Relaxed surfaces of TlAlO3 (Pnma)

Miller indices refer to the conventional cell with roughly a = 5.2 Å, b = 7.5 Å, c = 5.2 Å. A slab's termination, or an adsorbate's site, needn't be the most stable one. Unless it was free, the lattice is the bulk crystal's, which may come from another functional.

A (121) slab (16 Al, 48 O and 16 Tl atoms), relaxed in r2SCAN+rVV10 with the first 32 atoms held:
80
Lattice="7.4025 0 0 -0.1545 10.5261 0 0 0 24.5991" pbc="T T F"
O 0.042 3.977 10.488
Tl 7.372 1.527 10.845
Tl 3.581 1.463 10.91
O -0.042 8.788 10.945
Al 1.889 4.022 10.984
Al 5.591 4.022 10.984
Al 1.812 9.285 10.984
Al 5.513 9.285 10.984
O 3.666 9.781 11.023
Tl 3.809 6.516 11.123
Tl 0.198 6.58 11.058
O 3.736 4.066 11.48
O 1.607 2.443 12.04
O 5.81 5.69 11.958
O 2.172 7.721 12.025
O 6.143 0.25 12.136
O 1.414 5.191 12.463
O 5.95 2.998 12.559
O 5.231 8.247 12.574
O 1.593 10.278 12.641
O 3.821 1.375 13.119
Tl 7.205 9.387 13.542
Tl 3.594 9.452 13.476
Al 1.966 1.42 13.615
Al 5.668 1.42 13.615
O 3.736 6.186 13.576
Al 1.889 6.683 13.615
Al 5.591 6.683 13.615
Tl 3.976 3.978 13.689
O 0.042 7.179 13.654
Tl 0.185 3.914 13.754
O 0.112 1.464 14.111
O 5.369 3.011 7.4
O 5.456 8.296 7.391
O 1.532 10.256 7.364
O 1.58 4.949 7.453
O 3.633 6.449 7.891
Tl 3.637 4.15 8.022
Tl 3.649 9.274 8.134
O 3.798 0.954 8.217
Tl 7.215 4.035 8.193
Tl -0.066 9.16 8.212
O 0.087 1.78 8.328
Al 1.881 1.186 8.463
Al 5.565 1.506 8.49
Al 1.867 6.49 8.48
Al 5.377 6.801 8.511
O -0.075 6.764 8.56
O 2.052 8.221 9.224
O 5.32 5.088 9.332
O 5.815 10.394 9.346
O 2.387 2.833 9.397
O 1.652 0.322 10.035
O 2.091 5.605 10.031
O 5.046 7.801 9.951
O 5.367 2.394 10.07
O 2.19 3.047 14.53
O 5.905 5.119 14.564
O 2.357 8.166 14.648
O 5.311 10.363 14.568
O 5.17 2.608 15.202
O 2.237 0.353 15.268
O 1.587 5.574 15.253
O 5.35 7.746 15.375
O 0.075 9.203 16.039
Al 1.992 3.935 16.109
Al 5.676 4.255 16.136
Al 2.025 9.166 16.088
Al 5.536 9.477 16.119
O 0.067 3.661 16.271
Tl 0.342 1.406 16.406
O 3.759 4.488 16.382
Tl 0.066 6.807 16.387
Tl 3.754 6.694 16.465
Tl 3.92 1.291 16.578
O 3.77 9.518 16.708
O 5.977 0.492 17.146
O 2.188 2.43 17.199
O 5.871 5.711 17.235
O 1.947 7.671 17.208

A (120) slab (16 Al, 48 O and 16 Tl atoms), relaxed in r2SCAN+rVV10 with the first 32 atoms held:
80
Lattice="5.1795 0 0 0 12.9579 0 0 0 26.2554" pbc="T T F"
Al 2.59 6.473 10.836
Al 2.59 12.951 10.836
O 4.683 3.379 10.94
Tl 2.654 9.886 10.96
O 1.063 1.111 11.162
O 3.652 7.953 11.418
O 1.063 7.151 11.782
O 3.652 1.034 12.039
Tl 0.064 5.217 12.241
O 2.093 11.724 12.261
Al 0 2.152 12.364
Al 0 8.631 12.364
O 3.086 5.538 12.467
Tl 5.115 12.045 12.487
O 1.527 3.27 12.689
O 4.117 10.111 12.945
O 1.527 9.309 13.31
O 4.117 3.193 13.566
O 0.496 0.925 13.788
Tl 2.526 7.376 13.768
Al 2.59 4.311 13.891
Al 2.59 10.79 13.891
Tl 2.654 1.246 14.015
O 4.683 7.696 13.995
O 1.063 5.428 14.216
O 3.652 12.27 14.473
O 1.063 11.468 14.837
O 3.652 5.352 15.094
O 2.093 3.084 15.315
Tl 0.064 9.534 15.296
Al 0 6.469 15.419
Al 0 12.948 15.419
O 2.289 0.926 6.874
O 3.452 7.414 7.062
Tl 2.535 11.923 7.544
Tl 2.632 5.577 7.706
O 1.563 10.004 7.829
O 0.523 5.457 7.858
Al 2.542 2.19 8.029
Al 2.7 8.674 8.03
O 4.713 11.998 7.954
O 3.582 3.631 8.166
O 0.977 2.769 8.666
O 4.089 9.437 8.802
Tl 0.081 0.806 9.138
Tl 5.113 7.467 9.143
Al 5.168 4.288 9.19
O 2.048 7.577 9.302
Al 0.106 10.776 9.277
O 3.121 1.275 9.482
O 1.541 11.983 9.611
O 3.998 5.745 9.818
O 1.483 4.973 10.294
O 4.061 11.731 10.504
O 0.572 9.624 10.706
Tl 2.541 3.118 10.793
Tl 5.131 3.345 15.462
O 3.162 9.797 15.549
O 1.471 7.689 15.751
O 4.073 1.49 15.961
O 1.409 0.717 16.437
O 4.13 7.438 16.644
O 0.531 5.188 16.773
Al 2.696 8.644 16.979
O 4.637 11.844 16.953
Al 2.578 2.174 17.066
Tl 2.67 5.657 17.117
Tl 2.524 11.954 17.112
O 1.499 9.984 17.454
O 3.567 3.694 17.589
O 0.992 2.832 18.09
Al 5.132 4.273 18.226
Al 0.11 10.747 18.225
O 2.124 7.423 18.301
O 3.113 1.006 18.397
O 4.153 9.417 18.426
Tl 0.042 0.886 18.549
Tl 5.125 7.498 18.712
O 0.862 12.007 19.194
O 4.879 5.537 19.382

A (100) slab (8 Al, 24 O and 8 Tl atoms), relaxed in r2SCAN+rVV10:
40
Lattice="5.1795 0 0 0 7.4849 0 0 0 24.5334" pbc="T T F"
O 4.106 3.825 7.317
O 4.106 7.402 7.317
O 2.155 5.614 8.02
Tl 5.173 5.614 7.955
Tl 5.038 1.871 8.157
O 2.847 1.871 8.537
Al 2.677 3.851 8.486
Al 2.677 7.376 8.486
O 1.001 0.237 9.212
O 1.001 3.505 9.212
O 3.62 4.124 9.977
O 3.62 7.104 9.977
Tl 2.6 1.871 10.807
Al 0.048 3.819 10.863
O 0.527 5.614 10.85
Al 0.048 7.408 10.863
O 4.784 1.871 10.969
Tl 2.663 5.614 11.297
O 1.551 0.356 11.982
O 1.551 3.386 11.982
O 4.141 4.099 12.552
O 4.141 7.129 12.552
Tl 0.073 1.871 13.236
O 2.194 5.614 13.564
Al 2.637 0.077 13.671
O 3.117 1.871 13.683
Al 2.637 3.666 13.671
Tl 0.011 5.614 13.727
O 1.03 0.381 14.556
O 1.03 3.361 14.556
O 3.591 3.98 15.322
O 3.591 7.247 15.322
Al 0.087 0.109 16.048
Al 0.087 3.634 16.048
O 0.257 5.614 15.996
Tl 2.448 5.614 16.377
O 4.745 1.871 16.514
Tl 2.583 1.871 16.579
O 1.516 0.083 17.216
O 1.516 3.66 17.216

A (140) slab (24 Al, 72 O and 24 Tl atoms), relaxed in r2SCAN+rVV10:
120
Lattice="5.1795 0 0 0 22.44 0 0 0 24.4154" pbc="T T F"
O 2.054 2.356 7.04
O 3.33 13.637 7.109
O 2.173 9.573 7.328
O 3.096 20.819 7.323
O 3.872 5.117 7.414
O 0.958 15.911 7.391
Tl 5.059 20.249 7.534
Al 2.689 3.884 7.649
Tl 0.121 9.454 7.633
Al 2.444 15.075 7.738
Tl 2.61 0.533 8.007
O 1.249 18.691 7.993
Tl 2.608 11.837 8.121
O 1.169 4.714 8.156
O 4.12 7.77 8.216
O 0.446 11.776 8.214
O 4.749 0.814 8.337
Al 5.068 6.096 8.308
O 3.724 16.155 8.256
Al 0.074 17.224 8.36
Tl 5.02 14.13 8.646
Tl 0.197 2.84 8.889
O 1.426 7.198 8.879
O 3.966 18.628 8.93
Al 2.625 8.678 8.991
Al 2.542 19.905 9.01
O 1.21 21.235 8.992
O 3.728 10.275 9.221
O 1.925 14.241 9.236
O 3.224 3.324 9.302
O 1.104 9.67 9.836
O 3.816 21.127 9.907
Al 0.063 0.025 9.985
O 1.578 1.214 9.969
Tl 2.482 5.507 9.977
Al 0.002 11.268 10.037
O 0.542 16.73 10.021
O 4.635 5.78 10.085
O 4.044 12.802 10.093
Tl 2.681 16.988 10.154
O 2.03 19.167 10.702
Tl 0.082 7.937 10.793
O 1.493 12.146 10.789
O 4.09 1.251 10.911
Al 2.62 2.5 10.9
O 1.092 3.687 10.882
O 3.112 8.212 10.856
Al 2.573 13.708 10.909
Tl 5.082 19.481 10.95
O 3.635 15.274 11.122
Tl 2.528 10.403 11.684
Al 5.17 16.146 11.728
O 0.573 21.692 11.668
Tl 2.702 21.999 11.746
O 3.708 3.767 11.833
Al 0.002 4.954 11.772
O 1.476 6.188 11.781
O 4.656 10.731 11.801
O 1.093 14.63 11.761
O 4.054 17.759 11.883
O 1.464 17.138 12.533
O 2.066 1.726 12.614
O 4.066 6.269 12.634
Al 2.592 7.503 12.643
O 1.119 8.69 12.583
Tl 5.117 2.054 12.732
Tl 0.112 12.898 12.67
O 3.162 13.205 12.747
Al 2.58 18.751 12.687
O 3.683 20.267 12.654
O 1.046 19.623 13.294
O 3.682 8.771 13.534
Al 0.03 9.957 13.516
O 1.5 11.206 13.504
Tl 2.492 15.416 13.465
Al 5.162 21.189 13.507
O 4.083 0.311 13.627
O 0.522 4.246 13.56
Tl 2.672 4.52 13.622
O 4.62 15.73 13.713
O 2.045 6.677 14.33
Tl 0.091 17.909 14.262
O 1.454 22.095 14.322
Al 2.592 1.189 14.379
Tl 5.072 6.95 14.439
O 4.168 11.243 14.446
Al 2.653 12.432 14.431
O 3.132 18.167 14.395
O 1.226 13.77 14.508
O 3.694 2.787 14.579
O 0.634 9.133 15.113
O 1.139 2.182 15.194
O 4.515 20.657 15.18
Al 0.035 3.779 15.425
O 3.799 13.662 15.424
Al 5.131 14.992 15.405
O 4.016 5.259 15.537
Tl 2.786 9.617 15.527
O 1.376 16.27 15.486
Tl 2.43 20.767 15.769
Al 2.478 6.362 16.107
O 2.159 11.643 16.078
Al 2.664 17.673 16.056
O 3.035 0.681 16.201
O 1.53 4.687 16.199
O 1.135 18.742 16.16
Tl 0.018 0.62 16.295
O 3.759 7.743 16.26
Tl 0.02 11.924 16.408
O 3.838 16.206 16.423
Al 5.033 19.822 16.678
Tl 2.711 3.003 16.783
Al 0.099 8.573 16.766
Tl 2.469 14.648 16.881
O 1.282 7.34 17.002
O 3.548 18.986 17.024
O 4.763 2.884 17.088
O 0.506 14.078 17.093
O 0.741 21.26 17.306
O 4.644 10.101 17.376

A (121) slab (24 Al, 72 O and 24 Tl atoms), relaxed in r2SCAN+rVV10 with the first 48 atoms held:
120
Lattice="7.4025 0 0 -0.1545 10.5261 0 0 0 29.8618" pbc="T T F"
O 1.607 2.443 12.04
O 5.81 5.69 11.958
O 2.172 7.721 12.025
O 6.143 0.25 12.136
O 1.414 5.191 12.463
O 5.95 2.998 12.559
O 5.231 8.247 12.574
O 1.593 10.278 12.641
O 3.821 1.375 13.119
Tl 7.205 9.387 13.542
Tl 3.594 9.452 13.476
Al 1.966 1.42 13.615
Al 5.668 1.42 13.615
O 3.736 6.186 13.576
Al 1.889 6.683 13.615
Al 5.591 6.683 13.615
Tl 3.976 3.978 13.689
O 0.042 7.179 13.654
Tl 0.185 3.914 13.754
O 0.112 1.464 14.111
O 2.186 3.088 14.59
O 5.95 5.119 14.656
O 5.231 10.367 14.671
O 2.365 8.175 14.768
O 5.192 2.589 15.094
O 2.326 0.397 15.191
O 1.607 5.645 15.206
O 5.371 7.676 15.272
O 0.042 9.299 15.751
Tl -0.03 6.85 16.108
O 0.112 3.585 16.208
Al 1.966 4.081 16.247
Al 5.668 4.081 16.247
Tl 3.581 6.785 16.173
Al 1.889 9.344 16.247
Al 5.591 9.344 16.247
Tl 0.352 1.377 16.32
O 3.821 4.577 16.286
Tl 3.963 1.312 16.385
O 3.736 9.389 16.742
O 5.964 0.486 17.221
O 2.326 2.517 17.287
O 1.607 7.765 17.302
O 6.143 5.573 17.399
O 1.414 10.513 17.725
O 5.385 3.043 17.837
O 5.95 8.321 17.822
O 1.747 5.074 17.904
O 5.347 2.99 7.398
O 5.409 8.284 7.38
O 1.512 10.242 7.36
O 1.555 4.941 7.452
O 3.616 6.408 7.901
Tl 3.627 4.133 8.038
Tl 3.623 9.278 8.102
O 3.774 0.947 8.208
Tl 7.203 4.005 8.161
Tl -0.092 9.147 8.187
O 0.066 1.756 8.321
Al 1.859 1.177 8.464
Al 5.543 1.495 8.501
Al 1.845 6.482 8.479
O -0.083 6.807 8.521
Al 5.356 6.791 8.504
O 2.07 8.211 9.229
O 5.366 5.082 9.307
O 5.791 10.373 9.336
O 2.369 2.825 9.391
O 1.637 0.314 10.035
O 2.023 5.618 10.039
O 5.036 7.764 9.963
O 5.341 2.38 10.077
O 0.039 3.907 10.465
Tl 3.55 1.453 10.933
Tl 7.366 1.522 10.871
O -0.033 8.774 10.889
Al 1.821 9.245 10.941
Al 5.489 9.29 10.932
Al 1.854 4.012 10.978
Al 5.613 4.044 10.959
Tl 0.146 6.616 11.032
O 3.662 9.781 11.009
Tl 3.775 6.51 11.167
O 3.733 4.115 11.426
O 3.824 6.649 18.436
Tl 3.782 4.253 18.695
Tl 0.009 4.148 18.83
O 3.895 0.982 18.853
Al 2.067 1.473 18.93
Al 5.736 1.519 18.921
Al 1.944 6.72 18.903
Al 5.703 6.752 18.884
Tl 4.007 9.311 18.929
O 0.188 1.989 18.973
Tl 0.191 9.242 18.991
O 0.115 6.857 19.397
O 5.534 5.146 19.822
O 2.216 8.383 19.785
O 5.92 10.45 19.827
O 2.521 2.999 19.898
O 1.766 0.39 20.526
O 5.188 7.939 20.471
O 5.487 2.553 20.633
O 2.191 5.681 20.555
O 0.238 3.957 21.341
Al 2.201 3.972 21.357
Al 5.712 4.282 21.383
Al 2.014 9.269 21.361
Al 5.698 9.587 21.398
O 0.089 9.008 21.541
Tl 0.246 1.616 21.674
Tl 0.354 6.759 21.701
O 3.783 9.817 21.654
Tl 3.934 1.486 21.759
Tl 3.93 6.63 21.823
O 3.941 4.355 21.96
O 6.002 5.823 22.409
O 6.045 0.522 22.502
O 2.148 2.48 22.481
O 2.21 7.774 22.464
